Relaxed structures from a DFT study of Tl on C's site at the intrinsic stacking fault on (111) in C (Fd-3m)

They can include metastable forms, forms that only their symmetry keeps from distorting, and reference structures, such as a clean host or a free molecule. Many lattices were held, and may come from another functional. Learned potentials proposed many of the starting structures, and made any amorphous part.

A periodic cell with the fault and a point defect at one site (263 C and 1 Tl atoms, charge -1), relaxed in r2SCAN:
264
Lattice="7.5537 -4.3611 0 0 8.7223 0 0 0 22.6721" pbc="T T T"
C 3.777 -2.181 1.508
C 6.296 -2.181 1.509
C 0.001 0 1.508
C 2.519 0 1.508
C 5.037 0 1.508
C 1.26 2.18 1.508
C 3.778 2.18 1.509
C 6.296 2.18 1.508
C 0.001 4.36 1.508
C 2.519 4.36 1.508
C 5.037 4.361 1.508
C 1.26 6.541 1.509
C 5.036 -2.907 2.021
C 1.26 -0.727 2.021
C 3.777 -0.727 2.019
C 6.295 -0.727 2.021
C 0.001 1.453 2.021
C 2.519 1.453 2.021
C 5.038 1.454 2.021
C 1.26 3.633 2.02
C 3.779 3.635 2.021
C 6.297 3.634 2.02
C 0.001 5.814 2.021
C 2.519 5.814 2.021
C 5.036 -2.907 3.557
C 1.26 -0.728 3.557
C 3.777 -0.727 3.554
C 6.295 -0.726 3.557
C 0.001 1.454 3.558
C 2.52 1.454 3.557
C 5.038 1.454 3.557
C 1.26 3.633 3.554
C 3.779 3.635 3.557
C 6.297 3.635 3.554
C 0.001 5.813 3.557
C 2.519 5.813 3.557
C 6.294 -3.634 4.068
C 2.52 -1.456 4.068
C 5.033 -1.452 4.067
C 1.26 0.727 4.07
C 3.78 0.727 4.068
C 6.296 0.727 4.071
C 0 2.908 4.068
C 2.52 2.908 4.068
C 5.041 2.909 4.067
C 1.26 5.083 4.067
C 3.778 5.088 4.071
C 0.001 7.267 4.068
C 6.293 -3.633 5.603
C 5.031 -1.451 5.601
C 7.552 -1.452 5.603
C 1.26 0.726 5.607
C 3.782 0.728 5.603
C 6.296 0.726 5.611
C 2.522 2.909 5.603
C 5.043 2.91 5.602
C 1.26 5.081 5.602
C 3.778 5.088 5.611
C 0.001 7.264 5.603
C 2.519 7.264 5.603
C 3.776 -2.18 6.122
C 6.284 -2.174 6.107
C 2.524 -0.003 6.113
C 5.036 0.001 6.122
C 1.26 2.185 6.113
C 3.79 2.187 6.107
C 6.298 2.181 6.123
C 0.001 4.359 6.123
C 2.52 4.359 6.122
C 5.039 4.362 6.123
C 7.551 4.358 6.113
C 1.26 6.528 6.107
C 6.278 -2.17 7.633
C 2.527 -0.005 7.643
C 1.26 2.19 7.643
C 3.796 2.191 7.633
C 7.547 4.356 7.643
C 1.26 6.52 7.633
C 5.036 0.002 7.667
C 6.299 2.18 7.667
C 0 4.358 7.667
C 2.521 4.358 7.667
C 5.038 4.364 7.667
C 3.775 6.541 7.667
C 7.519 -2.887 8.124
C 2.555 1.474 8.124
C 1.26 7.953 8.124
C 5.033 -2.903 8.176
C 3.777 -0.726 8.182
C 6.29 -0.726 8.176
C 5.042 1.458 8.176
C 1.26 3.632 8.182
C 3.784 3.635 8.176
C 6.297 3.635 8.182
C 0.003 5.809 8.176
C 2.518 5.809 8.176
C 7.534 -2.895 9.634
C 2.54 1.466 9.634
C 1.26 7.97 9.634
C 5.034 -2.904 9.725
C 3.775 -0.725 9.738
C 6.291 -0.726 9.724
C 5.04 1.457 9.724
C 1.261 3.63 9.737
C 3.783 3.635 9.724
C 6.3 3.636 9.737
C 0.003 5.81 9.724
C 2.517 5.81 9.724
C 1.26 0.727 9.852
C 6.291 -3.624 10.244
C 7.543 -1.455 10.244
C 3.783 0.738 10.245
C 6.296 0.727 10.244
C 2.531 2.906 10.245
C 3.778 5.088 10.244
C 0.008 7.258 10.245
C 2.512 7.258 10.244
C 5.03 -1.45 10.252
C 5.044 2.911 10.252
C 1.26 5.08 10.252
C 5.019 -1.444 11.827
C 7.486 -1.406 11.849
Tl 1.26 0.726 11.772
C 6.296 0.727 11.819
C 3.853 0.762 11.849
C 7.547 2.824 11.849
C 5.055 2.918 11.827
C 2.587 2.955 11.849
C 1.26 5.067 11.827
C 3.778 5.088 11.819
C 6.22 5.123 11.849
C 2.526 7.185 11.849
C 6.261 -0.678 12.342
C 7.529 1.399 12.342
C 5.097 1.459 12.341
C 3.813 3.683 12.342
C 2.544 5.76 12.342
C 4.977 5.82 12.342
C 3.775 -0.725 12.359
C 1.26 3.63 12.359
C 6.299 3.636 12.359
C 7.245 -2.729 12.493
C 2.828 1.632 12.493
C 1.26 7.637 12.493
C 3.773 -0.724 13.928
C 6.284 -0.712 13.924
C 7.547 1.436 13.924
C 5.056 1.456 13.923
C 1.26 3.629 13.929
C 3.79 3.65 13.924
C 6.3 3.637 13.929
C 2.526 5.797 13.923
C 5.018 5.817 13.924
C 7.493 -2.872 13.964
C 2.581 1.489 13.964
C 1.26 7.924 13.964
C 5.031 -1.45 14.44
C 1.26 0.727 14.445
C 6.296 0.727 14.449
C 5.043 2.911 14.44
C 1.26 5.081 14.44
C 3.778 5.088 14.449
C 7.542 -1.437 14.467
C 3.799 0.729 14.467
C 2.532 2.924 14.467
C 7.546 2.887 14.467
C 6.275 5.091 14.467
C 2.527 7.249 14.467
C 5.036 -1.454 15.985
C 7.552 -1.443 15.994
C 1.26 0.727 15.978
C 3.789 0.724 15.994
C 6.296 0.727 15.99
C 2.522 2.918 15.994
C 5.037 2.907 15.985
C 7.546 2.899 15.994
C 1.26 5.087 15.985
C 3.778 5.088 15.99
C 6.285 5.085 15.994
C 2.527 7.26 15.994
C 3.781 -2.183 16.505
C 6.293 -2.179 16.501
C 2.522 -0.002 16.497
C 5.04 -0.002 16.505
C 1.26 2.184 16.497
C 3.78 2.182 16.501
C 6.292 2.178 16.505
C 0.001 4.365 16.505
C 2.519 4.365 16.505
C 5.033 4.359 16.505
C 7.551 4.359 16.497
C 1.26 6.538 16.501
C 3.78 -2.182 18.039
C 6.295 -2.18 18.037
C 0 -0.001 18.034
C 2.519 -0.001 18.034
C 5.039 -0.002 18.04
C 1.26 2.181 18.034
C 3.778 2.181 18.037
C 6.293 2.179 18.04
C 0.001 4.363 18.04
C 2.519 4.364 18.04
C 5.035 4.36 18.04
C 1.26 6.54 18.037
C 1.26 -0.727 18.547
C 3.778 -0.727 18.55
C 0.001 1.454 18.547
C 2.519 1.454 18.547
C 1.26 3.635 18.55
C 6.295 3.634 18.55
C 5.037 -2.908 18.551
C 6.296 -0.727 18.551
C 5.036 1.453 18.551
C 3.777 3.634 18.551
C 0 5.815 18.551
C 2.519 5.815 18.551
C 5.037 -2.908 20.086
C 1.26 -0.727 20.084
C 3.778 -0.727 20.085
C 6.296 -0.727 20.086
C 0.001 1.453 20.084
C 2.519 1.453 20.084
C 5.036 1.453 20.086
C 1.26 3.634 20.085
C 3.777 3.634 20.086
C 6.296 3.634 20.085
C 0.001 5.815 20.086
C 2.519 5.815 20.086
C 6.296 -3.635 20.597
C 2.519 -1.454 20.597
C 5.037 -1.454 20.597
C 1.26 0.727 20.596
C 3.777 0.727 20.597
C 6.295 0.727 20.598
C 0.001 2.907 20.597
C 2.519 2.907 20.597
C 5.036 2.907 20.597
C 1.26 5.088 20.597
C 3.778 5.088 20.598
C 0.001 7.269 20.597
C 6.296 -3.634 22.133
C 2.519 -1.454 22.133
C 5.037 -1.454 22.133
C 1.26 0.727 22.132
C 3.777 0.727 22.133
C 6.296 0.727 22.133
C 0.001 2.907 22.133
C 2.519 2.907 22.133
C 5.037 2.907 22.133
C 1.26 5.088 22.133
C 3.778 5.088 22.133
C 0.001 7.268 22.133
C 3.778 -2.181 22.644
C 6.296 -2.181 22.645
C 0.001 0 22.645
C 2.518 0 22.644
C 5.037 0 22.645
C 1.26 2.18 22.644
C 3.778 2.18 22.645
C 6.296 2.18 22.645
C 0.001 4.361 22.645
C 2.519 4.361 22.645
C 5.037 4.361 22.645
C 1.26 6.541 22.645

A periodic cell with the fault and a point defect at one site (263 C and 1 Tl atoms, charge -1), relaxed in r2SCAN:
264
Lattice="7.5537 -4.3611 0 0 8.7223 0 0 0 22.6721" pbc="T T T"
C 3.777 -2.18 1.505
C 6.295 -2.181 1.506
C 0.001 0 1.505
C 2.517 0.001 1.505
C 5.036 0 1.505
C 1.259 2.18 1.505
C 3.777 2.181 1.507
C 6.295 2.181 1.505
C 0 4.361 1.505
C 2.518 4.361 1.505
C 5.036 4.362 1.505
C 1.259 6.542 1.507
C 5.036 -2.907 2.018
C 1.259 -0.726 2.019
C 3.775 -0.726 2.016
C 6.295 -0.727 2.018
C 0.001 1.453 2.019
C 2.518 1.454 2.019
C 5.036 1.454 2.018
C 1.259 3.633 2.016
C 3.777 3.635 2.018
C 6.296 3.635 2.016
C 0 5.815 2.018
C 2.518 5.815 2.018
C 3.775 -0.725 3.549
C 1.259 3.632 3.549
C 6.297 3.636 3.549
C 5.035 -2.906 3.553
C 1.259 -0.726 3.556
C 6.294 -0.726 3.553
C 0.001 1.454 3.556
C 2.518 1.454 3.556
C 5.037 1.455 3.553
C 3.778 3.635 3.553
C 0.001 5.814 3.553
C 2.518 5.813 3.553
C 6.295 -3.634 4.065
C 2.518 -1.454 4.065
C 5.03 -1.45 4.06
C 1.259 0.727 4.072
C 3.777 0.727 4.065
C 6.295 0.727 4.067
C 0 2.907 4.065
C 2.518 2.908 4.066
C 5.043 2.911 4.06
C 1.259 5.081 4.06
C 3.777 5.088 4.067
C 0 7.269 4.065
C 6.293 -3.631 5.601
C 7.55 -1.453 5.601
C 5.026 -1.448 5.591
C 1.26 0.727 5.614
C 3.78 0.73 5.601
C 6.296 0.727 5.605
C 2.523 2.908 5.601
C 5.047 2.913 5.591
C 1.26 5.076 5.591
C 3.778 5.088 5.605
C 0.002 7.265 5.601
C 2.517 7.264 5.601
C 6.274 -2.168 6.094
C 2.521 -0.001 6.123
C 5.034 0.004 6.116
C 1.26 2.183 6.123
C 3.799 2.193 6.094
C 6.3 2.181 6.116
C -0.001 4.357 6.116
C 2.52 4.357 6.116
C 5.04 4.365 6.116
C 7.552 4.36 6.123
C 1.26 6.518 6.094
C 3.773 6.543 6.116
C 6.264 -2.162 7.61
C 3.81 2.199 7.61
C 1.26 6.505 7.61
C 2.528 -0.005 7.664
C 5.036 0.007 7.659
C 7.549 -0.004 7.659
C 1.26 2.191 7.664
C 6.302 2.178 7.659
C 2.524 4.357 7.659
C 5.038 4.368 7.659
C 7.546 4.356 7.664
C 3.771 6.539 7.659
C 7.491 -2.871 8.138
C 2.583 1.49 8.138
C 1.26 7.922 8.138
C 3.779 -0.727 8.179
C 6.282 -0.716 8.169
C 7.552 1.436 8.169
C 5.053 1.46 8.169
C 1.26 3.635 8.18
C 3.791 3.645 8.169
C 6.295 3.634 8.18
C 2.521 5.798 8.169
C 5.021 5.821 8.169
C 7.249 -2.731 9.603
C 2.824 1.63 9.602
C 1.26 7.643 9.603
C 3.774 -0.725 9.725
C 6.259 -0.681 9.733
C 7.534 1.399 9.734
C 5.095 1.463 9.734
C 1.26 3.63 9.725
C 6.299 3.636 9.725
C 3.815 3.68 9.734
C 2.54 5.76 9.734
C 4.979 5.824 9.734
C 5.018 -1.443 10.25
C 7.484 -1.405 10.231
C 6.296 0.727 10.246
C 3.855 0.764 10.231
C 7.548 2.822 10.231
C 5.056 2.918 10.25
C 2.589 2.956 10.23
C 1.26 5.066 10.25
C 3.778 5.088 10.246
C 6.218 5.125 10.231
C 2.526 7.183 10.231
Tl 1.26 0.727 10.276
C 6.291 -3.624 11.834
C 5.032 -1.451 11.826
C 7.544 -1.455 11.834
C 3.782 0.737 11.834
C 6.296 0.727 11.826
C 2.53 2.906 11.834
C 5.042 2.91 11.826
C 1.26 5.082 11.826
C 3.778 5.088 11.826
C 0.007 7.26 11.834
C 2.512 7.26 11.834
C 1.26 0.727 12.189
C 3.776 -0.726 12.345
C 1.26 3.631 12.345
C 6.298 3.635 12.345
C 5.033 -2.906 12.354
C 7.54 -2.899 12.443
C 6.293 -0.725 12.354
C 2.534 1.462 12.443
C 5.04 1.455 12.354
C 3.781 3.636 12.354
C 0.001 5.811 12.354
C 2.52 5.811 12.354
C 1.26 7.978 12.443
C 5.031 -2.905 13.924
C 3.773 -0.724 13.923
C 6.29 -0.723 13.925
C 5.043 1.456 13.925
C 1.26 3.629 13.923
C 3.783 3.638 13.925
C 6.301 3.637 13.923
C 0 5.808 13.924
C 2.52 5.808 13.924
C 7.523 -2.889 13.983
C 2.551 1.472 13.983
C 1.26 7.958 13.983
C 5.032 -1.451 14.44
C 6.296 0.727 14.442
C 5.041 2.91 14.44
C 1.26 5.082 14.44
C 3.778 5.088 14.442
C 7.547 -1.445 14.461
C 1.26 0.727 14.483
C 3.79 0.729 14.461
C 2.527 2.917 14.462
C 7.551 2.896 14.462
C 6.284 5.09 14.462
C 2.523 7.257 14.461
C 5.036 -1.453 15.983
C 1.26 0.727 16.001
C 3.786 0.724 15.993
C 6.296 0.727 15.984
C -0.001 2.916 15.993
C 2.52 2.916 15.993
C 5.037 2.908 15.983
C 7.548 2.902 15.993
C 1.26 5.087 15.983
C 3.778 5.088 15.984
C 6.287 5.085 15.993
C 2.525 7.263 15.993
C 3.78 -2.183 16.501
C 6.294 -2.179 16.499
C 2.522 -0.002 16.504
C 5.04 -0.001 16.501
C 1.26 2.185 16.504
C 3.78 2.182 16.499
C 6.293 2.179 16.501
C 0.001 4.364 16.501
C 2.519 4.364 16.501
C 5.034 4.36 16.501
C 7.551 4.359 16.504
C 1.26 6.539 16.499
C 3.78 -2.182 18.037
C 6.295 -2.18 18.036
C 2.521 -0.001 18.037
C 5.038 -0.001 18.037
C 1.26 2.183 18.037
C 3.778 2.181 18.036
C 6.293 2.179 18.037
C 0.001 4.364 18.037
C 2.518 4.363 18.037
C 5.034 4.36 18.037
C 7.552 4.36 18.037
C 1.26 6.541 18.035
C 5.037 -2.908 18.549
C 1.26 -0.727 18.547
C 3.779 -0.728 18.549
C 6.296 -0.727 18.549
C 0 1.454 18.548
C 2.519 1.454 18.547
C 5.036 1.453 18.549
C 1.259 3.636 18.549
C 3.777 3.634 18.549
C 6.294 3.633 18.549
C 0 5.815 18.549
C 2.519 5.815 18.549
C 5.036 -2.908 20.084
C 1.259 -0.727 20.083
C 3.778 -0.727 20.084
C 6.296 -0.727 20.084
C 0 1.454 20.083
C 2.518 1.454 20.083
C 5.036 1.453 20.084
C 1.259 3.635 20.084
C 3.776 3.634 20.084
C 6.294 3.634 20.084
C 0 5.815 20.084
C 2.518 5.815 20.084
C 6.295 -3.634 20.595
C 2.518 -1.453 20.595
C 5.037 -1.454 20.596
C 1.259 0.727 20.594
C 3.777 0.727 20.595
C 6.295 0.727 20.595
C 0 2.908 20.595
C 2.518 2.908 20.595
C 5.035 2.907 20.596
C 1.259 5.089 20.596
C 3.777 5.088 20.595
C 0 7.269 20.595
C 6.295 -3.634 22.131
C 2.518 -1.453 22.131
C 5.036 -1.454 22.131
C 1.259 0.727 22.13
C 3.777 0.727 22.131
C 6.295 0.727 22.13
C 0 2.907 22.131
C 2.518 2.907 22.131
C 5.036 2.908 22.131
C 1.259 5.088 22.131
C 3.777 5.088 22.13
C 0 7.269 22.131
C 3.777 -2.18 22.642
C 6.295 -2.181 22.643
C 0.001 0 22.642
C 2.518 0 22.642
C 5.036 0 22.642
C 1.259 2.18 22.642
C 3.777 2.181 22.643
C 6.295 2.181 22.642
C 0 4.361 22.642
C 2.518 4.361 22.642
C 5.036 4.361 22.642
C 1.259 6.542 22.643

A periodic cell with the fault and a point defect at one site (263 C and 1 Tl atoms, charge -1), relaxed in r2SCAN:
264
Lattice="7.5537 -4.3611 0 0 8.7223 0 0 0 22.6721" pbc="T T T"
C 6.294 -2.18 1.5
C 0.001 0.001 1.498
C 2.518 -0.001 1.501
C 5.035 0 1.498
C 7.553 0.001 1.5
C 1.259 2.181 1.501
C 3.778 2.181 1.501
C 6.296 2.181 1.5
C 2.518 4.36 1.498
C 5.037 4.362 1.5
C 1.259 6.54 1.5
C 3.777 6.54 1.5
C 5.036 -2.907 2.014
C 7.553 -2.907 2.011
C 3.778 -0.728 2.011
C 6.292 -0.725 2.01
C 2.518 1.454 2.014
C 5.038 1.454 2.011
C 1.258 3.635 2.011
C 3.778 3.635 2.011
C 6.299 3.636 2.01
C 0 5.815 2.014
C 2.518 5.811 2.01
C 1.259 7.994 2.011
C 7.55 -2.906 3.546
C 3.778 -0.731 3.546
C 6.29 -0.724 3.544
C 5.04 1.455 3.546
C 1.256 3.636 3.546
C 3.78 3.637 3.546
C 6.3 3.637 3.544
C 2.518 5.809 3.544
C 1.259 7.992 3.546
C 5.036 -2.908 3.553
C 2.518 1.454 3.551
C 0 5.815 3.553
C 7.542 -1.447 4.05
C 5.048 2.914 4.05
C 2.518 7.255 4.05
C 6.295 -3.633 4.065
C 5.035 -1.454 4.064
C 1.255 0.724 4.058
C 3.782 0.724 4.058
C 6.295 0.728 4.064
C 2.518 2.913 4.058
C 1.259 5.087 4.065
C 3.778 5.087 4.065
C 0.001 7.268 4.065
C 6.294 -3.633 5.608
C 5.035 -1.455 5.608
C 7.537 -1.444 5.576
C 1.25 0.721 5.589
C 3.786 0.721 5.589
C 6.296 0.728 5.608
C 2.518 2.918 5.589
C 5.053 2.917 5.576
C 1.258 5.088 5.608
C 3.779 5.088 5.608
C 2.518 7.248 5.576
C 0.001 7.267 5.608
C 6.293 -2.179 6.118
C 2.518 -0.043 6.069
C 5.04 -0.002 6.122
C 7.552 0.001 6.118
C 1.222 2.202 6.069
C 3.814 2.202 6.069
C 6.297 2.182 6.119
C 2.518 4.365 6.122
C 5.038 4.362 6.119
C 7.55 4.359 6.122
C 1.259 6.539 6.119
C 3.777 6.539 6.119
C 2.518 -0.021 7.581
C 1.241 2.191 7.581
C 3.795 2.191 7.582
C 3.779 -2.177 7.67
C 6.297 -2.184 7.67
C 5.043 -0.004 7.672
C 6.293 2.177 7.67
C 0.004 4.361 7.67
C 2.518 4.369 7.672
C 5.032 4.361 7.67
C 7.547 4.357 7.672
C 1.258 6.545 7.67
C 2.518 1.453 7.792
C 5.036 -2.908 8.185
C 7.549 -2.917 8.185
C 3.788 -0.727 8.185
C 6.305 -0.733 8.192
C 5.041 1.444 8.185
C 1.264 3.643 8.185
C 3.772 3.643 8.185
C 6.285 3.628 8.192
C 0 5.815 8.185
C 2.518 5.826 8.192
C 1.249 7.995 8.185
C 5.036 -2.907 9.737
C 6.312 -0.737 9.744
Tl 2.518 1.454 9.715
C 6.278 3.624 9.744
C 0 5.815 9.737
C 2.518 5.834 9.744
C 7.48 -2.937 9.768
C 3.84 -0.776 9.768
C 5.11 1.424 9.768
C 1.248 3.713 9.768
C 3.789 3.713 9.768
C 1.197 7.946 9.767
C 2.518 -1.451 10.275
C 5.069 -1.503 10.255
C 6.354 0.723 10.255
C 0.003 2.906 10.275
C 5.034 2.906 10.275
C 7.521 2.858 10.255
C 1.233 5.141 10.255
C 3.803 5.141 10.255
C 6.236 5.084 10.255
C 0.945 0.545 10.416
C 4.092 0.545 10.416
C 2.518 3.271 10.416
C 5.048 -1.47 11.839
C 2.518 -1.449 11.845
C 6.315 0.725 11.839
C 0.005 2.905 11.846
C 5.032 2.905 11.846
C 7.543 2.892 11.838
C 1.251 5.105 11.839
C 3.785 5.105 11.839
C 6.276 5.086 11.839
C 1.195 0.689 11.882
C 3.842 0.689 11.883
C 2.519 2.982 11.882
C 5.036 -2.908 12.367
C 7.532 -2.91 12.388
C 3.791 -0.745 12.388
C 6.301 -0.73 12.359
C 2.518 1.454 12.373
C 5.059 1.451 12.388
C 6.29 3.631 12.359
C 1.25 3.655 12.388
C 3.787 3.655 12.388
C 0 5.815 12.367
C 2.518 5.821 12.359
C 1.246 7.977 12.388
C 5.036 -2.907 13.93
C 7.544 -2.904 13.937
C 3.779 -0.738 13.937
C 6.294 -0.726 13.927
C 2.518 1.454 13.925
C 5.046 1.457 13.937
C 1.251 3.641 13.937
C 3.786 3.641 13.937
C 6.296 3.635 13.926
C 0 5.815 13.93
C 2.518 5.813 13.926
C 1.257 7.985 13.937
C 5.038 -1.456 14.449
C 1.257 0.726 14.446
C 3.779 0.726 14.446
C 6.298 0.727 14.449
C 2.518 2.91 14.446
C 7.553 2.905 14.449
C 1.258 5.09 14.449
C 3.779 5.09 14.449
C 6.292 5.088 14.449
C 7.55 -1.451 14.451
C 5.041 2.91 14.451
C 2.518 7.263 14.451
C 5.038 -1.454 15.983
C 7.552 -1.453 15.984
C 1.259 0.727 15.98
C 3.778 0.727 15.98
C 6.297 0.726 15.983
C 2.518 2.909 15.98
C 5.038 2.909 15.984
C 7.552 2.907 15.983
C 1.26 5.09 15.983
C 3.777 5.09 15.983
C 6.294 5.087 15.983
C 2.518 7.267 15.984
C 3.778 -2.18 16.496
C 6.295 -2.181 16.496
C 0 0 16.494
C 2.518 0 16.493
C 5.037 0 16.494
C 1.259 2.181 16.493
C 3.778 2.181 16.493
C 6.295 2.18 16.496
C 0.001 4.362 16.496
C 2.518 4.362 16.494
C 5.036 4.362 16.496
C 1.259 6.542 16.496
C 3.777 -2.18 18.031
C 6.295 -2.181 18.031
C 0 0 18.03
C 2.518 0 18.029
C 5.036 0 18.03
C 1.259 2.181 18.029
C 3.777 2.181 18.029
C 6.295 2.18 18.031
C 0.001 4.361 18.031
C 2.518 4.362 18.03
C 5.036 4.361 18.031
C 1.259 6.542 18.031
C 5.036 -2.907 18.543
C 1.259 -0.726 18.542
C 3.777 -0.726 18.542
C 6.295 -0.727 18.542
C 0.001 1.454 18.542
C 2.518 1.454 18.541
C 5.036 1.454 18.542
C 1.26 3.634 18.542
C 3.777 3.634 18.542
C 6.295 3.634 18.542
C 0 5.815 18.543
C 2.518 5.815 18.542
C 5.036 -2.908 20.078
C 1.259 -0.727 20.077
C 3.777 -0.727 20.077
C 6.295 -0.727 20.077
C 0.001 1.454 20.077
C 2.518 1.454 20.077
C 5.036 1.454 20.077
C 1.259 3.634 20.077
C 3.777 3.634 20.077
C 6.295 3.634 20.078
C 0 5.815 20.078
C 2.518 5.815 20.078
C 6.295 -3.634 20.589
C 2.518 -1.454 20.589
C 5.036 -1.454 20.589
C 1.26 0.727 20.589
C 3.777 0.727 20.589
C 6.295 0.727 20.589
C 0 2.907 20.589
C 2.518 2.907 20.589
C 5.036 2.907 20.589
C 1.259 5.088 20.589
C 3.777 5.088 20.589
C 0.001 7.269 20.589
C 6.295 -3.634 22.124
C 2.518 -1.454 22.125
C 5.036 -1.454 22.124
C 1.26 0.727 22.124
C 3.777 0.727 22.124
C 6.295 0.727 22.124
C 0 2.908 22.125
C 2.518 2.907 22.124
C 5.036 2.907 22.125
C 1.259 5.088 22.124
C 3.777 5.088 22.124
C 0.001 7.269 22.124
C 3.777 -2.181 22.636
C 6.295 -2.18 22.636
C 0.001 0 22.635
C 2.518 0 22.637
C 5.036 0 22.635
C 1.259 2.181 22.637
C 3.777 2.181 22.637
C 6.296 2.181 22.636
C 0 4.362 22.636
C 2.518 4.36 22.635
C 5.037 4.361 22.636
C 1.259 6.541 22.636
